Relaxed structures: Fm-3m SrCl2(111) on R-3 ScCl3(0001)

7 cells of SrCl2(111) on 4 of ScCl3(0001), with [2-31] along [1-210]; the film is strained by −2.5% and −2.5% in the plane and +3.5% along its normal. The learned potential PET-MAD placed the film on the substrate, for up to three pairs of terminations. DFT then relaxed up to 6 Å on each side of the interface, with the rest of the substrate held and the rest of the film rigid, and the same atoms of each slab alone.

The interface (166 Cl, 32 Sc and 35 Sr atoms), relaxed in r2SCAN+rVV10:
233
Lattice="12.6962 0 0 -6.3481 10.9953 0 0 0 56" pbc="T T F"
Cl 4.307 0.133 6.746
Cl 10.655 0.133 6.746
Cl 1.132 1.699 6.746
Cl 7.481 1.699 6.746
Cl 4.08 3.667 6.747
Cl 10.428 3.667 6.747
Cl 1.133 5.631 6.746
Cl 7.481 5.631 6.746
Cl -2.042 7.197 6.746
Cl 4.306 7.197 6.746
Cl 0.906 9.164 6.747
Cl 7.254 9.164 6.747
Sc 6.345 0.001 8.163
Sc 12.693 0.001 8.163
Sc 3.171 1.834 8.164
Sc 9.519 1.834 8.164
Sc 3.171 5.498 8.163
Sc 9.519 5.498 8.163
Sc -0.004 7.332 8.164
Sc 6.345 7.332 8.164
Cl 2.043 0.128 9.575
Cl 8.392 0.128 9.575
Cl 5.213 1.708 9.578
Cl 11.561 1.708 9.578
Cl 2.257 3.662 9.576
Cl 8.605 3.662 9.576
Cl -1.13 5.625 9.575
Cl 5.218 5.625 9.575
Cl 2.039 7.205 9.578
Cl 8.387 7.205 9.578
Cl -0.917 9.159 9.576
Cl 5.431 9.159 9.576
Cl 0.92 1.835 12.646
Cl 7.269 1.835 12.646
Cl -2.046 3.783 12.646
Cl 4.303 3.783 12.646
Cl 1.125 5.378 12.646
Cl 7.473 5.378 12.646
Cl -2.254 7.332 12.646
Cl 4.094 7.332 12.646
Cl -5.22 9.281 12.646
Cl 1.129 9.281 12.646
Cl -2.049 10.875 12.646
Cl 4.299 10.875 12.646
Sc 0 0 14.059
Sc 6.348 0 14.059
Sc 0 3.665 14.06
Sc 6.348 3.665 14.06
Sc -3.174 5.498 14.059
Sc 3.174 5.498 14.059
Sc -3.174 9.163 14.06
Sc 3.174 9.163 14.06
Cl -0.92 1.831 15.473
Cl 5.428 1.831 15.473
Cl 2.049 3.785 15.473
Cl 8.397 3.785 15.473
Cl -1.128 5.379 15.473
Cl 5.22 5.379 15.473
Cl -4.094 7.328 15.473
Cl 2.254 7.328 15.473
Cl -1.125 9.283 15.473
Cl 5.223 9.283 15.473
Cl -4.303 10.877 15.473
Cl 2.046 10.877 15.473
Cl 4.094 0.002 18.515
Cl 10.443 0.002 18.515
Cl 1.128 1.951 18.515
Cl 7.477 1.951 18.515
Cl 4.299 3.545 18.515
Cl 10.647 3.545 18.515
Cl 0.92 5.5 18.515
Cl 7.269 5.5 18.515
Cl -2.046 7.448 18.515
Cl 4.303 7.448 18.515
Cl 1.125 9.043 18.515
Cl 7.473 9.043 18.515
Sc 3.174 1.833 19.93
Sc 9.522 1.833 19.93
Sc 0 3.665 19.928
Sc 6.348 3.665 19.928
Sc 0 7.33 19.93
Sc 6.348 7.33 19.93
Sc -3.174 9.163 19.928
Sc 3.174 9.163 19.928
Cl -1.125 1.953 21.343
Cl 5.223 1.953 21.343
Cl 2.046 3.547 21.343
Cl 8.394 3.547 21.343
Cl -0.92 5.496 21.343
Cl 5.428 5.496 21.343
Cl -4.299 7.45 21.343
Cl 2.049 7.45 21.343
Cl -1.129 9.044 21.343
Cl 5.22 9.044 21.343
Cl -4.094 10.993 21.343
Cl 2.254 10.993 21.343
Cl 4.358 0.159 24.328
Cl -2.03 7.136 24.335
Cl 7.201 9.174 24.324
Cl 10.643 0.148 24.415
Cl 7.506 1.696 24.423
Cl 1.155 1.755 24.391
Cl 10.418 3.641 24.423
Cl 7.423 5.605 24.399
Cl 0.953 9.109 24.403
Cl 4.134 3.707 24.459
Cl 1.15 5.552 24.463
Cl 4.238 7.208 24.457
Sc 0.022 0.024 25.773
Sc 3.221 1.82 25.789
Sc 9.484 5.495 25.787
Sc -0.025 7.285 25.799
Sc 6.327 7.364 25.79
Sc 0.019 10.954 25.785
Sc 9.525 1.827 25.88
Sc 3.174 5.488 25.917
Cl 2.112 0.051 27.101
Cl 8.408 7.289 27.112
Cl -1.002 9.129 27.113
Cl 5.236 1.63 27.232
Cl 11.602 1.698 27.246
Cl -1.199 5.634 27.237
Cl 5.48 9.209 27.222
Cl 8.377 0.096 27.255
Cl 2.332 3.602 27.303
Cl 8.598 3.685 27.255
Cl 5.229 5.701 27.302
Cl 1.967 7.162 27.308
Cl 9.572 1.81 30.348
Cl 5.035 3.392 30.343
Cl 0.515 4.949 30.34
Cl 4.125 8.082 30.343
Cl 1.394 0.239 30.403
Cl 8.676 6.505 30.401
Cl -0.392 9.677 30.401
Sr 6.854 1.296 31.52
Sr 2.317 2.865 31.517
Sr -2.206 4.421 31.521
Sr 5.94 5.991 31.52
Sr 1.42 7.566 31.518
Sr -3.122 9.139 31.544
Sr 5.029 10.705 31.521
Cl 4.132 0.772 32.576
Cl -0.405 2.333 32.578
Cl 7.761 3.899 32.578
Cl 3.225 5.473 32.58
Cl -1.299 7.041 32.577
Cl 6.844 8.609 32.577
Cl 2.321 10.189 32.578
Cl 6.853 1.285 34.565
Cl 2.317 2.858 34.565
Cl -2.217 4.43 34.566
Cl 5.946 5.997 34.566
Cl 1.414 7.571 34.566
Cl -3.122 9.141 34.564
Cl 5.041 10.712 34.566
Sr 4.133 0.764 35.641
Sr -0.401 2.334 35.641
Sr 7.761 3.905 35.641
Sr 3.226 5.476 35.641
Sr -1.308 7.047 35.641
Sr 6.854 8.617 35.641
Sr 2.319 10.188 35.641
Cl 1.412 0.24 36.713
Cl 9.573 1.81 36.713
Cl 5.039 3.381 36.713
Cl 0.505 4.952 36.713
Cl 8.667 6.523 36.713
Cl 4.132 8.093 36.713
Cl -0.402 9.664 36.713
Cl 4.133 0.764 38.73
Cl -0.402 2.335 38.73
Cl 7.76 3.905 38.73
Cl 3.226 5.476 38.73
Cl -1.308 7.047 38.73
Cl 6.853 8.618 38.73
Cl 2.319 10.188 38.73
Sr 1.412 0.24 39.802
Sr 9.574 1.811 39.802
Sr 5.04 3.381 39.802
Sr 0.506 4.952 39.802
Sr 8.667 6.523 39.802
Sr 4.133 8.094 39.802
Sr -0.401 9.665 39.802
Cl 6.853 1.287 40.874
Cl 2.318 2.857 40.874
Cl -2.216 4.428 40.874
Cl 5.946 5.999 40.874
Cl 1.412 7.57 40.874
Cl -3.123 9.14 40.874
Cl 5.039 10.711 40.874
Cl 1.412 0.24 42.891
Cl 9.574 1.811 42.891
Cl 5.04 3.382 42.891
Cl 0.505 4.953 42.891
Cl 8.667 6.523 42.891
Cl 4.133 8.094 42.891
Cl -0.402 9.665 42.891
Sr 6.854 1.287 43.963
Sr 2.319 2.858 43.963
Sr -2.215 4.429 43.963
Sr 5.947 5.999 43.963
Sr 1.412 7.57 43.963
Sr -3.122 9.141 43.963
Sr 5.04 10.712 43.963
Cl 4.134 0.764 45.033
Cl -0.4 2.335 45.033
Cl 7.762 3.906 45.033
Cl 3.228 5.476 45.033
Cl -1.307 7.047 45.033
Cl 6.855 8.618 45.033
Cl 2.321 10.189 45.033
Cl 6.835 1.28 47.028
Cl 2.301 2.85 47.028
Cl -2.233 4.421 47.028
Cl 5.928 5.992 47.028
Cl 1.394 7.563 47.028
Cl -3.14 9.133 47.028
Cl 5.022 10.704 47.028
Sr 4.114 0.756 48.1
Sr -0.42 2.327 48.1
Sr 7.742 3.897 48.1
Sr 3.207 5.468 48.1
Sr -1.327 7.039 48.1
Sr 6.835 8.61 48.1
Sr 2.301 10.18 48.1
Cl 1.397 0.234 49.269
Cl 9.558 1.805 49.269
Cl 5.024 3.376 49.269
Cl 0.49 4.946 49.269
Cl 8.652 6.517 49.269
Cl 4.117 8.088 49.269
Cl -0.417 9.659 49.269

The strained slab of Fm-3m SrCl2(111) alone (70 Cl and 35 Sr atoms), relaxed in r2SCAN+rVV10:
105
Lattice="12.6962 0 0 -6.3481 10.9953 0 0 0 32" pbc="T T F"
Cl 1.412 0.236 6.529
Cl 9.574 1.807 6.529
Cl 5.04 3.377 6.529
Cl 0.505 4.948 6.529
Cl 8.667 6.519 6.529
Cl 4.133 8.09 6.529
Cl -0.402 9.66 6.529
Sr 6.852 1.284 7.705
Sr 2.318 2.855 7.705
Sr -2.216 4.426 7.705
Sr 5.945 5.996 7.705
Sr 1.411 7.567 7.705
Sr -3.123 9.138 7.705
Sr 5.039 10.709 7.705
Cl 4.131 0.76 8.776
Cl -0.403 2.331 8.776
Cl 7.759 3.902 8.776
Cl 3.225 5.473 8.776
Cl -1.31 7.043 8.776
Cl 6.852 8.614 8.776
Cl 2.318 10.185 8.776
Cl 6.852 1.284 10.776
Cl 2.318 2.855 10.776
Cl -2.216 4.426 10.776
Cl 5.945 5.997 10.776
Cl 1.411 7.567 10.776
Cl -3.123 9.138 10.776
Cl 5.038 10.709 10.776
Sr 4.132 0.761 11.843
Sr -0.403 2.332 11.843
Sr 7.759 3.902 11.843
Sr 3.225 5.473 11.843
Sr -1.309 7.044 11.843
Sr 6.853 8.614 11.843
Sr 2.318 10.185 11.843
Cl 1.411 0.237 12.915
Cl 9.572 1.807 12.915
Cl 5.038 3.378 12.915
Cl 0.504 4.949 12.915
Cl 8.665 6.52 12.915
Cl 4.131 8.09 12.915
Cl -0.403 9.661 12.915
Cl 4.132 0.761 14.932
Cl -0.403 2.332 14.932
Cl 7.759 3.903 14.932
Cl 3.225 5.473 14.932
Cl -1.31 7.044 14.932
Cl 6.852 8.615 14.932
Cl 2.318 10.186 14.932
Sr 1.411 0.237 16.004
Sr 9.573 1.808 16.004
Sr 5.039 3.379 16.004
Sr 0.504 4.949 16.004
Sr 8.666 6.52 16.004
Sr 4.132 8.091 16.004
Sr -0.403 9.662 16.004
Cl 6.852 1.284 17.076
Cl 2.317 2.855 17.076
Cl -2.217 4.425 17.076
Cl 5.945 5.996 17.076
Cl 1.41 7.567 17.076
Cl -3.124 9.138 17.076
Cl 5.038 10.708 17.076
Cl 1.411 0.238 19.093
Cl 9.573 1.808 19.093
Cl 5.038 3.379 19.093
Cl 0.504 4.95 19.093
Cl 8.666 6.521 19.093
Cl 4.132 8.091 19.093
Cl -0.403 9.662 19.093
Sr 6.853 1.284 20.165
Sr 2.318 2.855 20.165
Sr -2.216 4.426 20.165
Sr 5.946 5.997 20.165
Sr 1.411 7.567 20.165
Sr -3.123 9.138 20.165
Sr 5.039 10.709 20.165
Cl 4.133 0.761 21.235
Cl -0.401 2.332 21.235
Cl 7.761 3.903 21.235
Cl 3.226 5.474 21.235
Cl -1.308 7.044 21.235
Cl 6.854 8.615 21.235
Cl 2.319 10.186 21.235
Cl 6.834 1.277 23.23
Cl 2.3 2.848 23.23
Cl -2.234 4.418 23.23
Cl 5.927 5.989 23.23
Cl 1.393 7.56 23.23
Cl -3.141 9.13 23.23
Cl 5.02 10.701 23.23
Sr 4.113 0.753 24.302
Sr -0.421 2.324 24.302
Sr 7.741 3.895 24.302
Sr 3.206 5.465 24.302
Sr -1.328 7.036 24.302
Sr 6.834 8.607 24.302
Sr 2.3 10.178 24.302
Cl 1.395 0.231 25.471
Cl 9.557 1.802 25.471
Cl 5.023 3.373 25.471
Cl 0.489 4.944 25.471
Cl 8.65 6.514 25.471
Cl 4.116 8.085 25.471
Cl -0.418 9.656 25.471
